Relaxed structures from a DFT study of O in place of N at the 180° domain wall on (10-10) in wurtzite AlN

They can include metastable forms and reference structures, such as a clean host or a free molecule. Learned potentials proposed many of the starting structures, and made any amorphous part.

The defect with the wall at one place (Al108N107O, charge +1), relaxed in r2SCAN+rVV10:
216
Lattice="9.8285 0 0 0 9.4973 0 -0.001 1.5844 24.7418" pbc="T T T"
N 2.675 2.288 0.955
Al 4.603 2.288 0.961
N 7.589 2.288 0.955
Al 9.517 2.288 0.961
N 2.675 5.453 0.955
Al 4.603 5.453 0.961
N 7.589 5.453 0.955
Al 9.517 5.453 0.961
N 2.675 8.619 0.955
Al 4.603 8.619 0.961
N 7.589 8.619 0.955
Al 9.518 8.619 0.961
Al 2.13 0.705 1.84
Al 7.044 0.705 1.84
Al 2.13 3.87 1.84
Al 7.044 3.871 1.84
Al 2.13 7.036 1.84
Al 7.044 7.036 1.84
N 0.234 0.705 1.853
N 5.148 0.705 1.853
N 0.234 3.87 1.853
N 5.148 3.87 1.853
N 0.234 7.036 1.853
N 5.148 7.036 1.853
N 2.687 0.705 3.678
Al 4.588 0.705 3.679
N 7.601 0.705 3.678
Al 9.502 0.705 3.679
N 2.687 3.871 3.678
Al 4.588 3.871 3.679
N 7.601 3.871 3.679
Al 9.502 3.871 3.68
N 2.687 7.036 3.678
Al 4.588 7.036 3.679
N 7.601 7.036 3.679
Al 9.502 7.036 3.68
N 0.231 2.288 4.594
Al 2.134 2.288 4.584
N 5.145 2.288 4.594
Al 7.048 2.288 4.584
N 0.231 5.454 4.596
Al 2.134 5.454 4.585
N 5.145 5.453 4.594
Al 7.048 5.453 4.586
N 0.231 8.619 4.594
Al 2.134 8.619 4.584
N 5.145 8.619 4.594
Al 7.048 8.619 4.584
N 2.688 2.288 6.421
Al 4.591 2.288 6.414
N 7.602 2.288 6.422
Al 9.504 2.288 6.413
N 2.688 5.454 6.423
Al 4.591 5.454 6.415
N 7.603 5.454 6.425
Al 9.505 5.454 6.416
N 2.688 8.619 6.421
Al 4.591 8.619 6.414
N 7.602 8.619 6.422
Al 9.504 8.619 6.413
N 0.231 0.705 7.337
Al 2.135 0.705 7.322
N 5.144 0.705 7.337
Al 7.046 0.705 7.322
N 0.231 3.869 7.34
Al 2.135 3.871 7.324
N 5.145 3.87 7.337
Al 7.047 3.87 7.327
N 0.231 7.038 7.34
Al 2.135 7.037 7.324
N 5.145 7.037 7.337
Al 7.047 7.037 7.327
Al 9.5 0.705 9.147
N 2.688 0.705 9.163
Al 4.593 0.705 9.155
N 7.601 0.705 9.163
N 2.686 3.87 9.166
Al 4.592 3.873 9.155
N 7.604 3.868 9.169
Al 9.505 3.875 9.154
N 2.686 7.038 9.166
Al 4.592 7.035 9.155
N 7.604 7.04 9.169
Al 9.505 7.033 9.154
N 0.232 2.278 10.087
Al 2.135 2.287 10.056
N 5.143 2.288 10.082
Al 7.043 2.286 10.061
N 0.23 5.454 10.082
Al 2.132 5.454 10.065
N 5.144 5.454 10.077
Al 7.044 5.454 10.067
N 0.232 8.63 10.086
Al 2.135 8.621 10.056
N 5.143 8.62 10.082
Al 7.042 8.623 10.061
N 2.673 2.286 11.904
Al 4.583 2.3 11.9
N 7.622 2.27 11.913
Al 9.496 2.334 11.877
N 2.69 5.454 11.902
Al 4.59 5.454 11.904
N 7.609 5.454 11.905
Al 9.501 5.454 11.906
N 2.673 8.622 11.904
Al 4.583 8.608 11.9
N 7.622 8.639 11.913
Al 9.495 8.574 11.877
N 0.222 3.86 12.8
Al 2.154 3.879 12.798
N 5.132 3.868 12.794
Al 7.059 3.872 12.797
N 0.221 7.048 12.8
Al 2.154 7.03 12.798
N 5.132 7.04 12.794
Al 7.059 7.036 12.797
O 0.249 10.203 12.783
Al 2.263 10.203 12.804
N 5.093 10.203 12.801
Al 7.015 10.203 12.788
Al 0.318 3.878 14.712
N 2.243 3.873 14.697
Al 5.229 3.872 14.707
N 7.158 3.871 14.695
Al 0.317 7.03 14.712
N 2.242 7.036 14.697
Al 5.229 7.036 14.707
N 7.158 7.038 14.695
N 2.222 10.203 14.677
Al 5.232 10.203 14.717
N 7.162 10.203 14.681
Al 0.333 10.203 14.763
Al 2.79 2.3 15.594
N 4.681 2.285 15.59
Al 7.694 2.29 15.586
N 9.597 2.284 15.576
Al 2.792 5.454 15.594
N 4.685 5.454 15.591
Al 7.698 5.454 15.591
N 9.597 5.454 15.591
Al 2.79 8.609 15.594
N 4.681 8.623 15.59
Al 7.694 8.618 15.586
N 9.597 8.624 15.576
Al 0.329 2.29 17.436
N 2.228 2.286 17.41
Al 5.246 2.288 17.433
N 7.147 2.287 17.41
Al 0.331 5.454 17.432
N 2.231 5.454 17.416
Al 5.245 5.454 17.431
N 7.145 5.454 17.415
Al 0.329 8.619 17.436
N 2.228 8.622 17.41
Al 5.245 8.62 17.433
N 7.147 8.621 17.41
Al 2.785 3.872 18.336
N 4.688 3.87 18.329
Al 7.697 3.872 18.335
N 9.601 3.87 18.326
Al 2.785 7.037 18.336
N 4.688 7.038 18.329
Al 7.696 7.036 18.335
N 9.601 7.038 18.326
Al 2.785 10.203 18.337
N 4.688 10.203 18.329
Al 7.697 10.203 18.335
N 9.601 10.203 18.326
Al 0.327 3.871 20.168
N 2.23 3.871 20.156
Al 5.241 3.871 20.168
N 7.145 3.871 20.156
Al 0.327 7.037 20.168
N 2.23 7.038 20.156
Al 5.241 7.037 20.168
N 7.145 7.038 20.156
Al 0.327 10.203 20.169
N 2.23 10.203 20.155
Al 5.242 10.203 20.169
N 7.145 10.203 20.155
Al 2.787 2.288 21.072
N 4.688 2.288 21.072
Al 7.701 2.289 21.072
N 9.602 2.288 21.071
Al 2.787 5.454 21.071
N 4.688 5.454 21.072
Al 7.701 5.454 21.071
N 9.602 5.454 21.07
Al 2.787 8.62 21.072
N 4.688 8.62 21.072
Al 7.701 8.62 21.072
N 9.602 8.62 21.071
Al 0.33 2.289 22.912
N 2.226 2.289 22.897
Al 5.245 2.289 22.912
N 7.141 2.289 22.897
Al 0.33 5.455 22.911
N 2.226 5.455 22.896
Al 5.245 5.455 22.911
N 7.141 5.455 22.896
Al 0.33 8.62 22.912
N 2.226 8.62 22.897
Al 5.245 8.62 22.912
N 7.141 8.62 22.897
Al 2.771 3.872 23.79
N 4.7 3.872 23.795
Al 7.685 3.872 23.79
N 9.614 3.872 23.795
Al 2.771 7.037 23.79
N 4.7 7.037 23.795
Al 7.685 7.037 23.79
N 9.614 7.037 23.795
Al 2.771 10.203 23.791
N 4.7 10.203 23.795
Al 7.685 10.203 23.791
N 9.614 10.203 23.795

The defect with the wall at one place (Al108N107O, charge +1), relaxed in r2SCAN+rVV10:
216
Lattice="9.8285 0 0 0 9.4973 0 -0.001 1.5844 24.7418" pbc="T T T"
N 2.675 2.288 0.955
Al 4.603 2.288 0.962
N 7.589 2.288 0.955
Al 9.518 2.288 0.961
N 2.675 5.453 0.955
Al 4.603 5.453 0.962
N 7.589 5.453 0.954
Al 9.518 5.453 0.961
N 2.675 8.619 0.955
Al 4.603 8.619 0.962
N 7.589 8.619 0.955
Al 9.518 8.619 0.962
Al 2.13 0.705 1.84
Al 7.044 0.705 1.84
Al 2.13 3.871 1.84
Al 7.044 3.871 1.84
Al 2.13 7.036 1.84
Al 7.044 7.036 1.84
N 0.233 0.705 1.853
N 5.148 0.705 1.854
N 0.233 3.871 1.854
N 5.148 3.87 1.854
N 0.233 7.036 1.854
N 5.148 7.036 1.854
N 2.685 0.705 3.678
Al 4.586 0.705 3.679
N 7.6 0.705 3.678
Al 9.5 0.705 3.679
N 2.685 3.871 3.678
Al 4.586 3.871 3.68
N 7.6 3.871 3.679
Al 9.5 3.871 3.679
N 2.685 7.036 3.678
Al 4.586 7.036 3.68
N 7.6 7.036 3.679
Al 9.5 7.036 3.679
N 0.229 2.288 4.594
Al 2.132 2.288 4.584
N 5.143 2.288 4.594
Al 7.046 2.288 4.584
N 0.229 5.454 4.595
Al 2.133 5.454 4.585
N 5.143 5.454 4.595
Al 7.047 5.454 4.586
N 0.229 8.619 4.594
Al 2.132 8.619 4.584
N 5.143 8.619 4.594
Al 7.046 8.619 4.584
N 2.685 2.288 6.421
Al 4.588 2.288 6.414
N 7.599 2.288 6.422
Al 9.502 2.288 6.413
N 2.685 5.454 6.423
Al 4.588 5.454 6.415
N 7.6 5.454 6.425
Al 9.502 5.454 6.415
N 2.685 8.619 6.421
Al 4.588 8.619 6.414
N 7.599 8.619 6.422
Al 9.502 8.619 6.413
N 0.228 0.705 7.337
Al 2.132 0.705 7.322
N 5.141 0.705 7.337
Al 7.043 0.705 7.322
N 0.228 3.869 7.339
Al 2.132 3.871 7.325
N 5.142 3.87 7.337
Al 7.044 3.87 7.327
N 0.228 7.038 7.339
Al 2.132 7.037 7.325
N 5.142 7.037 7.337
Al 7.044 7.037 7.327
Al 9.495 0.705 9.146
N 2.684 0.705 9.163
Al 4.588 0.705 9.153
N 7.596 0.705 9.164
N 2.683 3.87 9.165
Al 4.587 3.873 9.154
N 7.6 3.868 9.169
Al 9.501 3.875 9.152
N 2.683 7.038 9.165
Al 4.587 7.035 9.154
N 7.6 7.04 9.169
Al 9.5 7.033 9.152
N 0.229 2.279 10.086
Al 2.134 2.287 10.059
N 5.138 2.288 10.082
Al 7.039 2.286 10.066
N 0.226 5.454 10.081
Al 2.131 5.454 10.069
N 5.14 5.454 10.077
Al 7.042 5.454 10.07
N 0.229 8.629 10.086
Al 2.134 8.621 10.059
N 5.138 8.62 10.082
Al 7.04 8.622 10.066
N 2.661 2.283 11.907
Al 4.581 2.295 11.898
N 7.615 2.274 11.913
Al 9.491 2.344 11.871
N 2.681 5.454 11.905
Al 4.588 5.454 11.899
N 7.6 5.454 11.907
Al 9.5 5.454 11.9
N 2.661 8.625 11.907
Al 4.581 8.613 11.898
N 7.615 8.635 11.913
Al 9.491 8.564 11.871
N 0.229 3.862 12.821
Al 2.133 3.878 12.819
N 5.138 3.867 12.813
Al 7.037 3.874 12.817
N 0.229 7.046 12.822
Al 2.133 7.03 12.819
N 5.138 7.041 12.813
Al 7.037 7.035 12.817
O 0.252 10.203 12.813
Al 2.205 10.203 12.812
N 5.119 10.203 12.816
Al 7.013 10.203 12.812
N 2.69 3.872 14.639
N 7.602 3.871 14.639
N 2.69 7.036 14.639
N 7.602 7.037 14.639
N 2.669 10.203 14.632
N 7.618 10.203 14.623
Al 4.587 3.873 14.654
Al 9.494 3.878 14.66
Al 4.587 7.035 14.654
Al 9.494 7.03 14.66
Al 4.579 10.203 14.66
Al 9.485 10.202 14.729
N 0.224 2.287 15.522
Al 2.154 2.297 15.541
N 5.126 2.284 15.534
Al 7.051 2.294 15.535
N 0.22 5.454 15.535
Al 2.15 5.454 15.54
N 5.13 5.454 15.535
Al 7.056 5.454 15.54
N 0.224 8.621 15.523
Al 2.154 8.611 15.541
N 5.127 8.624 15.534
Al 7.052 8.615 15.536
N 2.245 2.288 17.433
N 7.161 2.287 17.429
N 2.246 5.454 17.436
N 7.16 5.454 17.435
N 2.245 8.62 17.433
N 7.161 8.621 17.429
Al 0.32 2.29 17.457
Al 5.231 2.288 17.454
Al 0.318 5.454 17.453
Al 5.231 5.454 17.453
Al 0.321 8.618 17.457
Al 5.231 8.62 17.454
Al 2.792 3.872 18.332
N 4.687 3.87 18.333
Al 7.704 3.871 18.329
N 9.601 3.87 18.33
Al 2.792 7.036 18.332
N 4.687 7.038 18.333
Al 7.704 7.037 18.329
N 9.601 7.038 18.33
Al 2.792 10.203 18.332
N 4.686 10.203 18.333
Al 7.703 10.203 18.33
N 9.601 10.203 18.328
Al 0.333 3.871 20.173
N 2.234 3.871 20.156
Al 5.247 3.871 20.173
N 7.149 3.871 20.155
Al 0.333 7.037 20.173
N 2.234 7.037 20.156
Al 5.247 7.037 20.173
N 7.149 7.038 20.155
Al 0.333 10.203 20.173
N 2.233 10.203 20.156
Al 5.247 10.203 20.174
N 7.149 10.203 20.155
Al 2.79 2.289 21.071
N 4.691 2.288 21.073
Al 7.704 2.289 21.071
N 9.605 2.288 21.072
Al 2.79 5.454 21.071
N 4.691 5.454 21.073
Al 7.704 5.454 21.07
N 9.605 5.454 21.071
Al 2.79 8.62 21.071
N 4.691 8.62 21.073
Al 7.704 8.62 21.071
N 9.605 8.62 21.072
Al 0.333 2.289 22.913
N 2.229 2.289 22.897
Al 5.247 2.289 22.913
N 7.143 2.289 22.897
Al 0.333 5.455 22.913
N 2.229 5.455 22.897
Al 5.247 5.455 22.913
N 7.143 5.455 22.896
Al 0.333 8.62 22.913
N 2.229 8.62 22.897
Al 5.247 8.62 22.913
N 7.143 8.62 22.896
Al 2.773 3.872 23.79
N 4.702 3.872 23.796
Al 7.687 3.872 23.79
N 9.616 3.872 23.795
Al 2.773 7.037 23.79
N 4.702 7.037 23.796
Al 7.687 7.037 23.79
N 9.616 7.037 23.795
Al 2.773 10.203 23.79
N 4.702 10.203 23.796
Al 7.687 10.203 23.79
N 9.616 10.203 23.796
